Relaxed surfaces of TaHfSe (P4/nmm)

Miller indices refer to the conventional cell with roughly a = 3.4 Å, c = 10.1 Å. A slab's termination, or an adsorbate's site, needn't be the most stable one. Unless it was free, the lattice is the bulk crystal's, which may come from another functional.

A (001) slab (4 Hf, 4 Se and 4 Ta atoms), relaxed in r2SCAN+rVV10:
12
Lattice="3.4851 0 0 0 3.4851 0 0 0 31.9362" pbc="T T F"
Se 0.871 0.871 7.49
Hf 2.614 2.614 8.603
Ta 0.871 0.871 10.339
Ta 2.614 2.614 11.783
Hf 0.871 0.871 13.536
Se 2.614 2.614 14.623
Se 0.871 0.871 17.313
Hf 2.614 2.614 18.4
Ta 0.871 0.871 20.153
Ta 2.614 2.614 21.598
Hf 0.871 0.871 23.334
Se 2.614 2.614 24.446
